Relaxed surfaces of SiBe15B2C6 (P-4m2)

Miller indices refer to the conventional cell with roughly a = 3.1 Å, c = 17.6 Å. A slab's termination, or an adsorbate's site, needn't be the most stable one. Unless it was free, the lattice is the bulk crystal's, which may come from another functional.

A (104) slab (8 B, 60 Be, 24 C and 4 Si atoms), relaxed in r2SCAN with the first 48 atoms held:
96
Lattice="3.122 0 0 0 21.6583 0 0 0 22.829" pbc="T T F"
Be 0 7.152 9.422
Be 1.561 9.842 9.411
Be 0 1.829 9.487
Be 1.561 4.495 9.458
Si 0 12.658 9.487
Be 1.561 20.821 9.516
Be 1.561 15.473 9.563
Be 0 18.164 9.552
C 1.561 8.036 10.046
C 0 0.046 10.14
C 1.561 2.711 10.11
C 0 5.376 10.08
B 0 10.791 10.08
B 1.561 13.624 10.169
C 0 16.38 10.203
C 1.561 19.04 10.17
Be 0 3.592 10.731
Be 1.561 6.264 10.707
Be 0 8.902 10.657
Be 1.561 0.929 10.762
Be 1.561 11.758 10.762
Be 1.561 17.251 10.818
Be 0 19.924 10.794
Be 0 14.614 10.868
Be 0 0.029 12.038
Be 1.561 2.695 12.009
Be 0 5.352 11.973
Be 1.561 8.042 11.962
Si 0 10.858 12.038
Be 1.561 13.673 12.114
Be 0 16.364 12.103
Be 1.561 19.02 12.067
C 0 3.576 12.631
C 1.561 6.236 12.597
B 0 8.991 12.631
C 1.561 0.911 12.66
B 1.561 11.824 12.72
C 1.561 17.24 12.72
C 0 19.905 12.691
C 0 14.58 12.754
Be 0 7.102 13.208
Be 0 1.792 13.282
Be 1.561 4.464 13.258
Be 1.561 9.958 13.313
Be 0 18.124 13.344
Be 1.561 20.787 13.313
Be 0 12.814 13.418
Be 1.561 15.451 13.369
Si 0 14.543 6.725
Be 0 8.863 7.037
Be 1.561 11.579 7.023
Be 1.561 0.916 7.146
Be 0 3.564 7.113
Be 1.561 6.223 7.085
Be 1.561 17.393 7.147
Be 0 19.941 7.173
B 0 12.613 7.424
C 0 7.124 7.532
C 1.561 9.789 7.492
B 1.561 15.474 7.451
C 0 1.807 7.594
C 1.561 4.463 7.561
C 1.561 20.82 7.627
C 0 18.199 7.656
Be 0 10.672 8.032
Be 1.561 13.597 8.098
Be 1.561 2.706 8.224
Be 0 5.357 8.192
Be 1.561 8.027 8.169
Be 0 16.409 8.21
Be 0 0.058 8.257
Be 1.561 19.084 8.297
Be 1.561 0.908 14.549
Be 0 3.547 14.512
Be 1.561 6.226 14.592
Be 1.561 17.25 14.614
Be 0 19.914 14.582
Si 0 8.985 14.743
Be 1.561 11.869 14.71
Be 0 14.59 14.659
C 1.561 4.409 15.14
C 0 1.786 15.168
C 0 18.144 15.233
C 1.561 20.8 15.203
B 0 7.119 15.305
C 0 12.817 15.298
C 1.561 15.483 15.262
B 1.561 10.002 15.416
Be 1.561 2.688 15.623
Be 0 0.047 15.652
Be 0 5.259 15.65
Be 1.561 13.706 15.74
Be 0 16.388 15.716
Be 1.561 19.05 15.683
Be 0 11.06 15.857
Be 1.561 7.951 15.955

A (118) slab (14 B, 105 Be, 42 C and 7 Si atoms), relaxed in r2SCAN:
168
Lattice="4.4151 0 0 0 25.0006 0 0 0 23.3526" pbc="T T F"
B 1.083 12.453 6.604
Si 2.148 14.203 6.58
Be 4.397 14.303 6.672
Be 0.129 10.647 6.774
Be 2.068 10.69 6.85
B 1.095 15.843 6.771
C 1.114 9.133 6.997
Be 0.123 17.467 7.009
Be 0.138 7.6 7.113
Be 2.079 7.579 7.083
Be 2.102 17.483 7.071
C 1.114 18.968 7.126
C 1.107 0.025 7.224
Be 0.139 1.538 7.232
Be 2.075 1.537 7.23
C 1.107 3.05 7.236
Be 0.138 4.556 7.203
Be 2.074 4.56 7.211
C 1.105 6.076 7.173
Be 0.143 20.475 7.157
Be 2.08 20.476 7.153
C 1.109 21.993 7.18
Be 0.14 23.509 7.203
Be 2.075 23.509 7.203
B 3.319 10.888 8.3
Be 2.191 12.574 8.304
Si 4.405 12.579 8.257
B 3.288 14.196 8.337
Be 2.229 9.178 8.426
Be 2.202 15.806 8.443
Be 4.393 15.795 8.439
C 3.316 7.658 8.503
Be 0.004 9.243 8.457
C 3.32 17.367 8.473
C 3.314 1.539 8.645
C 3.313 4.588 8.623
Be 2.213 6.116 8.631
Be 4.405 6.102 8.619
Be 0.004 18.897 8.567
Be 2.223 18.909 8.579
C 3.317 20.435 8.558
Be 2.22 21.966 8.635
Be 4.412 21.966 8.636
C 3.315 23.491 8.611
Be 2.219 0.015 8.681
Be 4.41 0.014 8.68
Be 2.22 3.057 8.689
Be 4.409 3.061 8.692
Be 0.007 10.974 9.979
Si 2.204 10.973 9.973
B 1.096 12.603 9.962
Be 2.191 14.23 10.011
Be 4.412 14.25 10.039
C 1.098 15.776 10.026
Be 0.01 17.307 10.043
Be 0.017 7.662 10.067
Be 2.195 7.697 10.116
B 1.109 9.323 10.059
Be 2.198 17.309 10.051
C 1.11 18.857 10.105
Be 0.017 20.398 10.126
Be 2.202 20.401 10.13
C 1.107 0.002 10.224
Be 0.015 1.532 10.228
Be 2.197 1.534 10.231
C 1.105 3.067 10.249
Be 0.014 4.602 10.22
Be 2.196 4.59 10.206
C 1.105 6.137 10.187
C 1.109 21.934 10.171
Be 0.016 23.471 10.191
Be 2.2 23.471 10.19
B 3.312 11.041 11.62
Be 0.006 12.654 11.608
Be 2.203 12.694 11.642
C 3.312 14.216 11.599
Be 2.203 15.748 11.574
Be 4.412 15.758 11.585
C 3.312 17.289 11.592
Be 0.01 18.824 11.61
Be 2.206 18.825 11.612
C 3.316 20.368 11.646
Be 2.203 6.118 11.71
Be 0.006 6.158 11.744
B 3.312 7.771 11.732
Si 0.002 9.406 11.676
Be 2.204 9.406 11.676
Be 0.011 21.906 11.676
Be 2.206 21.906 11.676
C 3.316 23.445 11.707
Be 0.01 24.989 11.742
Be 2.206 24.988 11.74
C 3.312 1.524 11.761
Be 2.203 3.064 11.778
Be 4.412 3.055 11.768
C 3.312 4.597 11.753
Be 0.014 14.211 13.133
Be 2.196 14.222 13.147
C 1.105 15.746 13.104
Be 0.015 17.28 13.125
Be 2.197 17.278 13.121
C 1.107 18.81 13.129
Be 2.195 11.115 13.237
C 1.105 12.675 13.166
Be 0.016 20.342 13.162
Be 2.2 20.342 13.163
C 1.109 21.879 13.182
Be 0.017 23.415 13.227
Be 2.202 23.412 13.223
C 1.11 24.956 13.247
Be 0.01 1.505 13.31
Be 2.198 1.503 13.302
C 1.098 3.037 13.326
Be 2.191 4.582 13.342
Be 4.412 4.563 13.314
B 1.109 9.489 13.293
Be 0.017 11.151 13.286
B 1.096 6.209 13.39
Be 0.007 7.838 13.373
Si 2.204 7.839 13.379
Be 2.213 12.697 14.721
Be 4.405 12.711 14.734
C 3.313 14.225 14.729
Be 2.22 15.756 14.664
Be 4.409 15.752 14.661
C 3.314 17.273 14.708
Be 2.219 18.797 14.672
Be 4.41 18.799 14.672
C 3.315 20.322 14.742
Be 2.22 21.847 14.717
Be 4.412 21.847 14.717
C 3.317 23.378 14.795
Be 0.004 24.916 14.786
Be 2.223 24.904 14.774
C 3.32 1.446 14.88
Be 2.202 3.006 14.909
Be 4.393 3.017 14.913
Be 0.004 9.569 14.896
Be 2.229 9.634 14.926
C 3.316 11.154 14.85
B 3.288 4.617 15.015
Be 2.191 6.239 15.048
Si 4.405 6.234 15.096
B 3.319 7.925 15.052
Be 2.074 14.252 16.142
C 1.107 15.762 16.117
Be 0.139 17.275 16.12
Be 2.075 17.276 16.122
C 1.107 18.787 16.129
Be 0.14 20.304 16.15
Be 2.075 20.304 16.149
Be 0.138 11.212 16.239
C 1.105 12.736 16.18
Be 0.138 14.256 16.15
C 1.109 21.82 16.173
Be 0.143 23.338 16.195
Be 2.08 23.337 16.2
C 1.114 24.845 16.227
Be 0.123 1.345 16.344
Be 2.102 1.33 16.282
Be 2.079 11.234 16.269
C 1.114 9.679 16.356
Be 2.068 8.123 16.503
B 1.095 2.97 16.581
Be 0.129 8.166 16.579
Be 4.397 4.51 16.68
B 1.083 6.359 16.748
Si 2.148 4.609 16.772

A (103) slab (8 B, 60 Be, 24 C and 4 Si atoms), relaxed in r2SCAN with the first 38 atoms held:
96
Lattice="3.122 0 0 0 20.0214 0 0 0 25.4105" pbc="T T F"
Be 0 11.631 10.54
Be 1.561 1.805 10.637
B 0 15.325 10.729
Be 1.561 9.001 10.914
C 1.561 12.587 11.046
Be 0 19.217 11.022
Be 0 6.36 11.282
Be 1.561 16.37 11.282
C 0 9.953 11.418
Be 0 13.524 11.542
Be 1.561 3.719 11.65
C 1.561 7.314 11.787
Be 1.561 10.914 11.927
Be 0 1.088 12.024
C 0 4.675 12.156
Be 0 8.267 12.291
Be 1.561 18.442 12.379
C 1.561 2.035 12.526
Be 1.561 5.629 12.662
Si 0 15.64 12.662
Be 1.561 12.838 12.945
C 0 19.423 12.898
Be 0 2.992 13.032
B 1.561 16.686 13.215
Be 0 10.17 13.299
Be 1.561 0.344 13.397
B 0 13.864 13.488
Be 1.561 7.54 13.673
C 1.561 11.127 13.805
Be 0 17.756 13.782
Be 0 4.899 14.041
Be 1.561 14.91 14.041
C 0 8.493 14.177
Be 0 12.064 14.301
Be 1.561 2.258 14.41
C 1.561 5.854 14.546
Be 1.561 9.454 14.686
Be 0 19.649 14.784
Be 1.561 1.454 6.923
Si 0 18.602 6.877
C 0 2.299 7.445
B 1.561 19.602 7.483
Be 1.561 15.673 7.56
B 0 16.758 7.794
Be 1.561 3.11 7.927
Be 0 13.012 7.953
Be 0 0.607 8.137
Be 1.561 10.413 8.339
C 1.561 13.984 8.29
Be 1.561 17.83 8.338
Be 0 7.796 8.705
C 0 11.357 8.67
Be 0 14.93 8.711
C 1.561 8.736 9.038
Be 1.561 5.243 9.101
Be 1.561 12.336 9.185
Be 0 2.521 9.255
C 0 6.125 9.422
Be 0 9.705 9.551
Be 1.561 19.915 9.608
C 1.561 3.528 9.738
Si 0 17.095 9.809
Be 1.561 7.109 9.936
C 0 0.842 10.12
Be 1.561 14.274 10.203
Be 0 4.439 10.289
B 1.561 18.148 10.376
C 0 3.229 14.874
Be 0 6.818 15.021
C 1.561 0.593 15.225
Be 1.561 16.981 15.189
Be 1.561 4.196 15.377
Si 0 14.093 15.57
Be 0 1.576 15.74
C 0 17.94 15.698
Be 1.561 11.363 15.787
Be 0 8.703 16.047
B 1.561 15.189 16.097
Be 1.561 18.953 16.163
Be 1.561 6.109 16.406
B 0 12.332 16.378
Be 0 16.233 16.398
C 1.561 9.641 16.554
Be 0 3.506 16.759
C 0 7.061 16.904
Be 1.561 13.228 16.91
Be 0 10.541 16.955
Be 1.561 0.901 17.112
Be 1.561 8.002 17.25
C 1.561 4.469 17.252
Be 0 18.474 17.549
C 0 1.886 17.6
Be 0 5.409 17.597
Be 1.561 2.812 17.945
C 1.561 19.322 17.942
Be 0 0.244 18.361

A (102) slab (8 B, 60 Be, 24 C and 4 Si atoms), relaxed in r2SCAN with the first 34 atoms held:
96
Lattice="3.122 0 0 0 18.7649 0 0 0 25.601" pbc="T T F"
Be 0 1.161 10.621
C 1.561 11.352 10.907
C 1.561 2.172 10.978
Be 0 3.192 11.338
Be 1.561 7.785 11.304
Be 0 12.352 11.26
Be 1.561 17.34 11.364
C 0 8.802 11.662
C 0 18.386 11.733
Be 1.561 9.827 12.024
Be 1.561 0.627 12.088
Be 0 5.227 12.056
Si 0 14.61 12.056
C 1.561 6.245 12.415
B 1.561 15.725 12.45
Be 1.561 11.879 12.748
Be 1.561 2.669 12.809
Be 0 7.262 12.774
Be 0 16.867 12.853
B 0 12.975 13.135
C 0 3.689 13.169
Be 1.561 4.708 13.528
Be 0 9.293 13.491
Be 1.561 14.09 13.528
Be 0 0.122 13.566
C 1.561 1.133 13.922
C 1.561 10.314 13.851
Be 1.561 6.746 14.248
Be 0 11.313 14.204
Be 0 2.153 14.282
Be 1.561 16.301 14.308
C 0 7.763 14.606
C 0 17.347 14.677
Be 1.561 8.789 14.968
Be 1.561 13.795 6.919
B 0 14.876 7.024
Be 1.561 4.65 7.121
Be 1.561 15.871 7.131
C 0 5.643 7.413
Be 1.561 6.52 7.709
Be 0 11.307 7.798
Be 0 2.185 7.886
C 1.561 12.287 7.987
C 1.561 3.14 8.102
Be 0 13.317 8.241
Be 0 4.174 8.457
Be 1.561 18.499 8.482
Be 1.561 8.876 8.571
C 0 0.656 8.813
C 0 9.794 8.775
Si 0 15.637 8.83
Be 0 6.221 9.14
Be 1.561 10.858 9.117
Be 1.561 1.672 9.173
B 1.561 16.779 9.3
C 1.561 7.284 9.452
Be 0 8.27 9.843
Be 1.561 12.917 9.798
Be 0 17.884 9.816
Be 1.561 3.693 9.913
B 0 14.047 10.159
C 0 4.717 10.285
Be 1.561 15.172 10.475
Be 1.561 5.724 10.616
Be 0 10.323 10.581
Be 0 4.219 14.968
Be 1.561 18.361 14.999
Si 0 13.534 15.072
C 1.561 5.217 15.305
B 1.561 14.67 15.439
Be 1.561 1.659 15.744
Be 0 6.254 15.675
Be 1.561 10.827 15.774
Be 0 15.832 15.794
C 0 2.638 16.146
B 0 11.941 16.244
Be 0 8.294 16.423
Be 1.561 3.715 16.45
Be 0 17.851 16.474
Be 1.561 13.057 16.648
C 1.561 0.109 16.829
C 1.561 9.304 16.785
Be 0 1.053 17.034
Be 1.561 5.772 17.129
Be 0 10.236 17.18
Be 1.561 15.325 17.305
C 0 6.808 17.484
C 0 16.349 17.61
Be 1.561 7.765 17.706
Be 1.561 17.341 17.798
Be 0 3.422 17.883
C 1.561 4.3 18.175
Si 0 12.51 18.309
Be 0 5.297 18.465
B 1.561 13.696 18.502
Be 0 14.806 18.652

A (100) slab (16 B, 120 Be, 48 C and 8 Si atoms), relaxed in r2SCAN:
192
Lattice="3.122 0 0 0 35.3912 0 0 0 26.2079" pbc="T T F"
Si 0 35.385 6.646
B 1.561 1.161 6.741
Be 0 15.163 6.789
Be 0 2.198 6.945
Be 0 13.233 6.931
C 1.561 14.156 6.865
Be 0 4.618 7.01
C 1.561 5.582 7.026
Be 0 6.543 7.047
Be 0 8.929 7.032
C 1.561 9.877 7.011
Be 0 10.85 7.011
Be 1.561 17.535 8.075
Be 1.561 15.369 8.231
B 0 16.505 8.158
Be 1.561 20.257 8.347
B 0 34.181 8.321
Be 1.561 35.354 8.33
Be 1.561 2.346 8.433
C 0 3.382 8.392
C 0 12.057 8.395
Be 1.561 13.168 8.386
Be 1.561 4.494 8.468
Be 1.561 6.664 8.49
C 0 7.733 8.452
Be 1.561 8.825 8.483
Be 1.561 10.998 8.45
C 0 21.259 8.479
Be 1.561 22.183 8.564
Be 1.561 24.557 8.63
C 0 25.52 8.63
C 0 29.802 8.648
Be 1.561 30.761 8.641
Be 1.561 33.194 8.629
Be 1.561 26.474 8.657
Be 1.561 28.841 8.675
Si 0 17.686 9.682
B 1.561 18.892 9.72
Be 0 15.301 9.839
Be 0 13.174 9.923
C 1.561 14.244 9.934
Be 0 20.107 9.872
B 1.561 1.167 9.968
Be 0 2.36 10
Be 0 4.519 10.048
C 1.561 5.563 10.04
Be 0 6.665 10.015
Be 0 8.843 10.006
C 1.561 9.912 10.019
Be 0 11.001 9.974
Be 0 22.266 10.005
C 1.561 23.343 10.013
C 1.561 31.986 10.024
Be 0 32.988 10.026
Si 0 35.379 9.964
Be 0 24.416 10.077
Be 0 26.573 10.109
C 1.561 27.656 10.076
Be 0 28.725 10.123
Be 0 30.874 10.108
Be 1.561 15.373 11.411
B 0 16.557 11.394
Be 1.561 17.709 11.353
Be 1.561 20.046 11.443
C 0 7.749 11.529
Be 1.561 8.851 11.529
Be 1.561 11.015 11.504
C 0 12.099 11.488
Be 1.561 13.196 11.464
C 0 21.142 11.526
Be 1.561 22.21 11.537
Be 1.561 0.012 11.6
Be 1.561 2.336 11.591
C 0 3.421 11.558
Be 1.561 4.504 11.578
Be 1.561 6.667 11.553
Be 1.561 24.397 11.601
C 0 25.478 11.639
Be 1.561 26.555 11.634
Be 1.561 28.737 11.649
Be 1.561 33.089 11.628
B 0 34.236 11.587
C 0 29.823 11.663
Be 1.561 30.898 11.667
Be 0 11.03 13.026
Be 0 13.182 13.003
C 1.561 14.281 13.031
Be 0 15.322 12.999
Si 0 17.698 12.988
B 1.561 18.883 13.018
Be 0 20.082 13.042
Be 0 4.522 13.125
C 1.561 5.59 13.107
Be 0 6.69 13.078
Be 0 8.851 13.052
C 1.561 9.941 13.059
Be 0 22.218 13.083
C 1.561 23.285 13.101
Be 0 24.386 13.13
C 1.561 27.637 13.149
Si 0 0.003 13.22
B 1.561 1.188 13.19
Be 0 2.387 13.166
Be 0 26.546 13.156
Be 0 28.725 13.182
Be 0 30.878 13.205
C 1.561 31.977 13.177
Be 0 33.018 13.209
C 0 12.127 14.545
Be 1.561 13.203 14.541
Be 1.561 6.701 14.607
C 0 7.782 14.569
Be 1.561 8.86 14.574
Be 1.561 11.042 14.559
Be 1.561 15.393 14.58
B 0 16.541 14.621
Be 1.561 17.708 14.608
Be 1.561 20.032 14.617
Be 1.561 22.2 14.63
C 0 3.447 14.682
Be 1.561 4.514 14.671
C 0 21.116 14.65
Be 1.561 24.363 14.655
C 0 25.445 14.679
Be 1.561 26.546 14.678
Be 1.561 28.711 14.704
C 0 29.795 14.72
Be 1.561 30.892 14.744
Be 1.561 2.351 14.765
Be 1.561 33.069 14.796
B 0 34.252 14.814
Be 1.561 0.013 14.855
Be 0 6.72 16.131
Be 0 8.877 16.098
C 1.561 9.96 16.132
Be 0 11.03 16.085
Be 0 13.179 16.1
Be 0 4.57 16.203
C 1.561 5.648 16.195
C 1.561 14.29 16.184
Be 0 15.293 16.182
Si 0 17.683 16.243
B 1.561 18.863 16.24
Be 0 20.056 16.208
Be 0 22.214 16.16
C 1.561 23.259 16.168
Be 0 24.361 16.193
Be 0 26.539 16.202
C 1.561 27.608 16.189
Be 0 28.696 16.233
Be 0 2.411 16.336
Be 0 30.87 16.285
C 1.561 31.94 16.274
Be 0 32.997 16.369
B 1.561 1.196 16.488
Si 0 35.382 16.526
Be 1.561 11.145 17.533
Be 1.561 4.487 17.644
Be 1.561 6.861 17.578
C 0 7.825 17.577
Be 1.561 8.778 17.55
C 0 12.107 17.56
Be 1.561 13.065 17.566
Be 1.561 15.499 17.579
C 0 3.563 17.729
Be 1.561 22.19 17.74
Be 1.561 24.36 17.718
Be 1.561 26.521 17.725
Be 1.561 20.042 17.774
C 0 21.078 17.816
C 0 25.429 17.756
Be 1.561 28.693 17.758
C 0 29.753 17.813
Be 1.561 30.864 17.822
Be 1.561 2.562 17.861
B 0 16.485 17.887
Be 1.561 17.658 17.878
Be 1.561 33.065 17.976
B 0 34.201 18.05
Be 1.561 35.23 18.133
Be 0 22.314 19.198
C 1.561 23.277 19.182
Be 0 24.239 19.161
Be 0 26.624 19.176
C 1.561 27.573 19.197
Be 0 28.545 19.197
Be 0 19.894 19.263
Be 0 30.928 19.277
C 1.561 31.851 19.343
Be 0 32.859 19.419
B 1.561 18.856 19.467
Si 0 17.69 19.562
